Relaxed structures from a DFT study of an adlayer of BH on Ru(0001)

They can include metastable forms and reference structures, such as a clean host or a free molecule. Learned potentials proposed many of the starting structures, and made any amorphous part.

A slab (B22H22Ru64), relaxed in rev-vdW-DF2 with the first 32 atoms held:
108
Lattice="10.8425 0 0 -5.4212 9.3898 0 0 0 22.5" pbc="T T F"
Ru 0 1.565 6
Ru 2.711 1.565 6
Ru 5.421 1.565 6
Ru 8.132 1.565 6
Ru -1.355 3.912 6
Ru 1.355 3.912 6
Ru 4.066 3.912 6
Ru 6.777 3.912 6
Ru -2.711 6.26 6
Ru 0 6.26 6
Ru 2.711 6.26 6
Ru 5.421 6.26 6
Ru -4.066 8.607 6
Ru -1.355 8.607 6
Ru 1.355 8.607 6
Ru 4.066 8.607 6
Ru 1.355 0.783 8.138
Ru 4.066 0.783 8.138
Ru 6.777 0.783 8.138
Ru 9.487 0.783 8.138
Ru 0 3.13 8.138
Ru 2.711 3.13 8.138
Ru 5.421 3.13 8.138
Ru 8.132 3.13 8.138
Ru -1.355 5.477 8.138
Ru 1.355 5.477 8.138
Ru 4.066 5.477 8.138
Ru 6.777 5.477 8.138
Ru -2.711 7.825 8.138
Ru 0 7.825 8.138
Ru 2.711 7.825 8.138
Ru 5.421 7.825 8.138
Ru 0.003 1.564 10.249
Ru 2.716 1.582 10.243
Ru 8.141 1.565 10.215
Ru -1.347 3.896 10.214
Ru 1.371 3.908 10.248
Ru 6.77 3.915 10.248
Ru -2.734 6.258 10.219
Ru 0.022 6.258 10.221
Ru 5.425 6.269 10.247
Ru -4.097 8.604 10.242
Ru -1.338 8.627 10.243
Ru 1.36 8.595 10.217
Ru 4.077 8.603 10.244
Ru 5.405 1.593 10.261
Ru 4.069 3.889 10.301
Ru 2.718 6.252 10.261
Ru -1.363 5.487 12.329
Ru 6.763 0.756 12.357
Ru 8.187 3.115 12.438
Ru -2.697 7.819 12.356
Ru 1.358 0.747 12.499
Ru 4.057 0.77 12.5
Ru 9.461 0.802 12.504
Ru -0.016 3.155 12.518
Ru 1.363 5.477 12.522
Ru 6.801 5.514 12.496
Ru 0.01 7.806 12.483
Ru 2.682 7.817 12.511
Ru 4.082 5.486 12.573
Ru 5.396 7.863 12.643
Ru 2.668 3.109 12.7
Ru 5.465 3.059 12.784
B 7.938 1.506 13.901
B 7.098 3.983 13.884
B -1.404 4.135 13.919
B -0.236 6.211 13.926
B -2.605 6.323 13.857
B -1.393 8.516 13.902
B 1.31 8.763 13.936
B 0.033 0.178 14.048
B 5.503 1.173 13.987
B -1.223 2.28 14.034
B 5.396 4.732 14.004
B -3.846 8.475 13.965
B 2.685 1.2 14.063
B 1.128 2.22 14.057
B 1.135 4.074 14.081
B 2.84 4.744 14.065
B 5.671 6.448 14.104
B 1.459 6.931 14.067
B 3.869 6.982 14.068
B 3.761 8.812 14.063
B 4.017 2.432 14.165
H 7.71 1.508 15.075
B 5.955 3.475 15.059
H -1.462 4.328 15.099
H -0.397 6.186 15.11
H -2.633 6.295 15.053
H -3.681 8.369 15.141
H -1.34 8.486 15.097
H 1.336 8.856 15.125
H 0.056 0.321 15.232
H 2.709 0.901 15.221
H 5.484 1.009 15.166
H -1.107 2.194 15.219
H 1.012 2.151 15.244
H 7.266 3.903 15.165
H 0.867 4.259 15.233
H 3.025 4.816 15.248
H 1.679 6.764 15.228
H 3.768 6.838 15.249
H 3.495 8.966 15.22
H 3.935 2.663 15.337
H 5.258 4.568 15.327
H 5.926 6.56 15.274
H 5.917 2.861 16.072

A slab (B24H24Ru64), relaxed in rev-vdW-DF2 with the first 32 atoms held:
112
Lattice="10.8425 0 0 -5.4212 9.3898 0 0 0 22.5" pbc="T T F"
Ru 0 1.565 6
Ru 2.711 1.565 6
Ru 5.421 1.565 6
Ru 8.132 1.565 6
Ru -1.355 3.912 6
Ru 1.355 3.912 6
Ru 4.066 3.912 6
Ru 6.777 3.912 6
Ru -2.711 6.26 6
Ru 0 6.26 6
Ru 2.711 6.26 6
Ru 5.421 6.26 6
Ru -4.066 8.607 6
Ru -1.355 8.607 6
Ru 1.355 8.607 6
Ru 4.066 8.607 6
Ru 1.355 0.783 8.138
Ru 4.066 0.783 8.138
Ru 6.777 0.783 8.138
Ru 9.487 0.783 8.138
Ru 0 3.13 8.138
Ru 2.711 3.13 8.138
Ru 5.421 3.13 8.138
Ru 8.132 3.13 8.138
Ru -1.355 5.477 8.138
Ru 1.355 5.477 8.138
Ru 4.066 5.477 8.138
Ru 6.777 5.477 8.138
Ru -2.711 7.825 8.138
Ru 0 7.825 8.138
Ru 2.711 7.825 8.138
Ru 5.421 7.825 8.138
Ru 2.716 1.525 10.226
Ru -1.348 3.902 10.231
Ru 1.337 3.943 10.204
Ru 4.087 3.949 10.189
Ru 6.781 3.896 10.223
Ru -2.702 6.28 10.227
Ru 0 1.536 10.275
Ru 5.412 1.535 10.257
Ru 8.136 1.561 10.259
Ru 0.001 6.264 10.265
Ru 2.704 6.252 10.254
Ru 5.421 6.27 10.261
Ru -4.074 8.601 10.308
Ru -1.359 8.601 10.308
Ru 1.336 8.605 10.268
Ru 4.064 8.601 10.254
Ru 2.737 3.16 12.222
Ru 8.13 3.093 12.341
Ru 2.684 7.815 12.306
Ru -0.019 3.126 12.375
Ru 5.437 3.153 12.437
Ru -1.37 5.392 12.381
Ru 6.726 5.431 12.377
Ru 1.342 0.831 12.541
Ru 4.007 0.825 12.534
Ru 6.789 0.777 12.566
Ru 9.463 0.78 12.631
Ru 1.368 5.467 12.623
Ru 4.065 5.524 12.583
Ru -2.743 7.807 12.619
Ru 0.008 7.821 12.627
Ru 5.368 7.839 12.648
B 1.528 3.7 13.813
B 3.972 3.828 13.792
B -2.72 5.993 13.773
B 5.381 1.606 13.877
B 2.686 1.965 13.94
B -0.132 6.139 13.851
B -0.112 1.635 14
B 6.845 2.584 13.976
B 5.573 4.672 13.959
B 6.587 6.811 14.024
B -4.149 8.718 14.024
B -1.328 8.707 13.965
H 0.225 3.209 14.091
B 2.695 6.255 14.065
B 1.351 8.651 14.072
B 8.207 0.198 14.228
H 1.619 1.161 14.187
B 8.597 1.975 14.253
H -2.368 7.976 14.299
B 4.256 6.958 14.359
B 4.345 8.741 14.402
B -1.423 5.197 14.577
B 3.985 0.875 14.777
B 1.679 4.997 14.906
B 2.819 7.931 14.865
B -0.095 8.147 14.922
B 2.598 3.257 15.143
H 3.84 3.769 15.093
H 5.773 4.689 15.143
H -2.413 5.876 15.088
H -0.543 6.013 15.097
H 8.145 1.016 15.204
H 5.102 1.492 15.163
H 0.124 1.66 15.174
H 9.11 2.546 15.167
H 6.801 2.751 15.178
H 6.644 6.772 15.223
H -3.943 8.913 15.186
H 0.75 9.083 15.197
H -1.343 4.245 15.284
H 2.756 5.574 15.255
H 4.697 6.529 15.393
H 4.914 9.124 15.383
H 3.519 0.774 15.88
H 0.982 5.175 15.861
H -0.156 7.584 15.98
H 2.555 7.8 16.034
H 2.553 3.081 16.332

A slab (B24H24Ru64), relaxed in rev-vdW-DF2 with the first 32 atoms held:
112
Lattice="10.8425 0 0 -5.4212 9.3898 0 0 0 22.5" pbc="T T F"
Ru 0 1.565 6
Ru 2.711 1.565 6
Ru 5.421 1.565 6
Ru 8.132 1.565 6
Ru -1.355 3.912 6
Ru 1.355 3.912 6
Ru 4.066 3.912 6
Ru 6.777 3.912 6
Ru -2.711 6.26 6
Ru 0 6.26 6
Ru 2.711 6.26 6
Ru 5.421 6.26 6
Ru -4.066 8.607 6
Ru -1.355 8.607 6
Ru 1.355 8.607 6
Ru 4.066 8.607 6
Ru 1.355 0.783 8.138
Ru 4.066 0.783 8.138
Ru 6.777 0.783 8.138
Ru 9.487 0.783 8.138
Ru 0 3.13 8.138
Ru 2.711 3.13 8.138
Ru 5.421 3.13 8.138
Ru 8.132 3.13 8.138
Ru -1.355 5.477 8.138
Ru 1.355 5.477 8.138
Ru 4.066 5.477 8.138
Ru 6.777 5.477 8.138
Ru -2.711 7.825 8.138
Ru 0 7.825 8.138
Ru 2.711 7.825 8.138
Ru 5.421 7.825 8.138
Ru 8.119 1.535 10.247
Ru 2.703 1.563 10.241
Ru -1.355 3.917 10.238
Ru 1.364 3.92 10.213
Ru 4.06 3.917 10.249
Ru 6.763 3.928 10.239
Ru -0.013 6.249 10.226
Ru 2.722 6.231 10.231
Ru -1.341 8.607 10.246
Ru 1.329 8.622 10.236
Ru 4.103 8.629 10.216
Ru -0.007 1.533 10.3
Ru 5.43 1.554 10.255
Ru -2.714 6.256 10.265
Ru 5.425 6.258 10.279
Ru -4.091 8.6 10.296
Ru 2.692 7.816 12.196
Ru 4.092 0.8 12.415
Ru -0.033 3.125 12.374
Ru 2.702 3.143 12.415
Ru 8.125 3.103 12.398
Ru 1.38 5.495 12.42
Ru 0.047 7.823 12.439
Ru 5.428 3.14 12.497
Ru -1.369 5.428 12.497
Ru -2.694 7.835 12.476
Ru 6.853 0.713 12.635
Ru 1.336 0.783 12.574
Ru 4.032 5.541 12.581
Ru 6.774 5.479 12.614
Ru 5.419 7.814 12.628
Ru 9.501 0.818 12.666
B 1.353 3.921 13.817
B -1.21 8.695 13.832
B 5.396 1.538 13.872
B 2.859 1.654 13.863
B 3.978 3.891 13.869
B -2.668 6.298 13.948
B 0.056 6.253 13.86
B -1.437 2.507 13.956
B 6.883 2.464 13.982
B 8.068 4.428 13.981
B -4.029 8.572 13.97
H 0.149 3.337 14.083
B 5.536 4.616 14.073
H -0.925 5.352 14.137
B 2.547 6.619 14.103
H -2.428 8.112 14.126
B 1.603 8.3 14.145
H 1.676 1.123 14.196
B 4.211 7.033 14.236
B -0.056 0.883 14.348
B 4.311 8.833 14.259
B 8.121 0.236 14.43
B 5.893 6.506 14.361
B 1.309 5.355 14.721
B -0.099 7.782 14.711
B 4.027 0.776 14.776
B 2.603 3.118 14.754
H -1.454 2.719 15.129
H 3.665 3.792 15.146
H -2.429 6.502 15.097
B 3.044 8.004 15.145
H 5.131 1.414 15.151
H 6.954 2.618 15.17
H 8.13 4.389 15.173
H 2.395 5.819 15.208
H 4.819 6.535 15.231
H -3.861 8.668 15.156
H 5.034 9.252 15.226
H 0.262 1.533 15.307
H 5.652 4.521 15.277
H 0.832 8.458 15.259
H 8.072 0.94 15.4
H 6.541 6.666 15.355
H -0.567 7.353 15.737
H 0.732 5.233 15.776
H 3.652 0.514 15.894
H 2.195 2.873 15.865
H 2.99 7.899 16.342

A slab (B24H24Ru64), relaxed in rev-vdW-DF2 with the first 32 atoms held:
112
Lattice="10.8425 0 0 -5.4212 9.3898 0 0 0 22.5" pbc="T T F"
Ru 0 1.565 6
Ru 2.711 1.565 6
Ru 5.421 1.565 6
Ru 8.132 1.565 6
Ru -1.355 3.912 6
Ru 1.355 3.912 6
Ru 4.066 3.912 6
Ru 6.777 3.912 6
Ru -2.711 6.26 6
Ru 0 6.26 6
Ru 2.711 6.26 6
Ru 5.421 6.26 6
Ru -4.066 8.607 6
Ru -1.355 8.607 6
Ru 1.355 8.607 6
Ru 4.066 8.607 6
Ru 1.355 0.783 8.138
Ru 4.066 0.783 8.138
Ru 6.777 0.783 8.138
Ru 9.487 0.783 8.138
Ru 0 3.13 8.138
Ru 2.711 3.13 8.138
Ru 5.421 3.13 8.138
Ru 8.132 3.13 8.138
Ru -1.355 5.477 8.138
Ru 1.355 5.477 8.138
Ru 4.066 5.477 8.138
Ru 6.777 5.477 8.138
Ru -2.711 7.825 8.138
Ru 0 7.825 8.138
Ru 2.711 7.825 8.138
Ru 5.421 7.825 8.138
Ru 8.13 1.54 10.244
Ru 2.708 1.57 10.228
Ru 5.432 1.554 10.248
Ru 1.348 3.919 10.226
Ru 6.755 3.93 10.233
Ru -0.008 6.248 10.235
Ru 2.718 6.243 10.25
Ru -1.348 8.6 10.232
Ru 1.341 8.613 10.247
Ru 4.079 8.617 10.237
Ru -0.013 1.547 10.275
Ru -1.35 3.916 10.251
Ru 4.057 3.916 10.251
Ru -2.712 6.253 10.267
Ru 5.431 6.261 10.272
Ru -4.091 8.592 10.276
Ru 2.693 7.82 12.266
Ru 4.097 0.793 12.373
Ru 2.694 3.132 12.433
Ru 8.114 3.118 12.396
Ru 1.36 0.77 12.484
Ru -0.047 3.115 12.464
Ru 5.422 3.135 12.491
Ru -1.356 5.441 12.513
Ru 1.371 5.487 12.452
Ru -2.712 7.838 12.467
Ru 0.039 7.829 12.483
Ru 6.825 0.751 12.61
Ru 9.466 0.765 12.639
Ru 4.052 5.504 12.564
Ru 6.776 5.486 12.609
Ru 5.398 7.827 12.639
B 2.862 1.599 13.831
B -1.278 8.716 13.832
B 5.359 1.531 13.863
B 1.363 3.911 13.856
B 3.987 3.866 13.874
B 0.096 6.291 13.913
B 0.031 1.49 13.983
B 6.857 2.471 13.978
B 9.264 2.458 13.976
B 8.078 4.45 13.979
B -2.672 6.311 13.952
B 2.636 6.325 14.016
B -4.09 8.597 13.978
H 1.745 0.859 14.13
H 0.121 3.487 14.136
B 5.544 4.614 14.065
H -2.509 8.142 14.122
B 1.408 8.521 14.059
H -0.903 5.433 14.175
B 4.193 7.024 14.2
B 8.149 0.239 14.383
B 5.884 6.523 14.355
B 4.32 8.816 14.392
B -0.153 7.855 14.748
B 4 0.773 14.841
B 2.632 3.036 14.752
B 1.314 5.325 14.771
B 2.883 7.918 14.921
H 5.126 1.421 15.142
H 0.311 1.585 15.137
H 3.704 3.699 15.149
H -2.443 6.525 15.101
H 6.932 2.603 15.168
H 9.267 2.636 15.155
H 8.133 4.392 15.171
H 2.488 5.677 15.177
H 4.794 6.534 15.209
H 0.756 8.626 15.232
H -3.905 8.734 15.155
H 5.65 4.533 15.271
H 8.046 0.882 15.394
H 6.521 6.707 15.352
H 4.946 9.104 15.373
H -0.544 7.425 15.806
H 2.201 2.833 15.86
H 0.817 5.252 15.871
H 3.7 0.573 15.994
H 2.674 7.738 16.095

A slab (B24H24Ru64), relaxed in rev-vdW-DF2 with the first 32 atoms held:
112
Lattice="10.8425 0 0 -5.4212 9.3898 0 0 0 22.5" pbc="T T F"
Ru 0 1.565 6
Ru 2.711 1.565 6
Ru 5.421 1.565 6
Ru 8.132 1.565 6
Ru -1.355 3.912 6
Ru 1.355 3.912 6
Ru 4.066 3.912 6
Ru 6.777 3.912 6
Ru -2.711 6.26 6
Ru 0 6.26 6
Ru 2.711 6.26 6
Ru 5.421 6.26 6
Ru -4.066 8.607 6
Ru -1.355 8.607 6
Ru 1.355 8.607 6
Ru 4.066 8.607 6
Ru 1.355 0.783 8.138
Ru 4.066 0.783 8.138
Ru 6.777 0.783 8.138
Ru 9.487 0.783 8.138
Ru 0 3.13 8.138
Ru 2.711 3.13 8.138
Ru 5.421 3.13 8.138
Ru 8.132 3.13 8.138
Ru -1.355 5.477 8.138
Ru 1.355 5.477 8.138
Ru 4.066 5.477 8.138
Ru 6.777 5.477 8.138
Ru -2.711 7.825 8.138
Ru 0 7.825 8.138
Ru 2.711 7.825 8.138
Ru 5.421 7.825 8.138
Ru 2.686 1.579 10.226
Ru 5.468 1.593 10.207
Ru 2.693 6.239 10.247
Ru -2.702 6.277 10.239
Ru -1.343 8.565 10.223
Ru 1.336 8.597 10.246
Ru 4.068 8.618 10.236
Ru 0.008 1.545 10.269
Ru 8.134 1.565 10.257
Ru -1.362 3.895 10.259
Ru 1.377 3.917 10.268
Ru 4.048 3.913 10.277
Ru 6.784 3.912 10.25
Ru -0.006 6.265 10.272
Ru 5.404 6.258 10.255
Ru -4.083 8.604 10.276
Ru 4.095 0.793 12.232
Ru 2.679 7.827 12.28
Ru -0.031 3.123 12.377
Ru 8.163 3.098 12.439
Ru -1.367 5.41 12.411
Ru 6.735 5.484 12.396
Ru 6.797 0.765 12.549
Ru 2.711 3.051 12.547
Ru -2.725 7.832 12.499
Ru 5.333 7.823 12.451
Ru 1.369 0.738 12.568
Ru 9.504 0.794 12.598
Ru 5.448 3.168 12.582
Ru 1.366 5.513 12.598
Ru 4.046 5.533 12.577
Ru 0.002 7.871 12.655
B -2.748 6.14 13.736
B 5.253 1.529 13.821
B -0.131 6.212 13.845
B 1.316 3.87 13.855
B 3.996 3.87 13.898
B -4.228 8.412 13.939
B -1.425 8.922 13.869
B 2.984 1.293 13.951
B 0 1.58 13.967
B 7.086 4.174 13.97
B 5.42 4.904 14.042
B 6.861 2.346 14.05
H 0.086 3.362 14.105
B 2.728 6.296 14.067
B 1.36 8.646 14.084
B 8.249 0.164 14.176
H 1.751 0.728 14.228
H -2.435 8.059 14.156
B 8.69 1.902 14.3
B 4.347 6.98 14.274
B 4.402 8.736 14.296
B -1.448 5.396 14.627
B 2.588 3.189 14.793
B 2.881 7.929 14.847
B 1.579 5.183 14.881
H -2.489 6.168 15.044
B -0.219 8.47 14.979
H 5.042 1.562 15.114
H 0.232 1.666 15.135
H 7.406 4.206 15.122
H -0.547 6.222 15.091
H -4.054 8.313 15.123
B 4.073 0.67 15.189
H 8.275 0.932 15.198
H 9.141 2.533 15.214
H 3.715 3.766 15.191
H 5.466 4.885 15.244
H 2.755 5.568 15.219
H 6.811 2.247 15.256
H 4.922 6.678 15.289
H 0.823 9.144 15.26
H 4.973 9.151 15.264
H -1.391 4.496 15.405
H 2.334 2.641 15.828
H 0.99 5.378 15.906
H -0.365 7.774 15.944
H 2.672 7.833 16.032
H 3.91 0.712 16.381
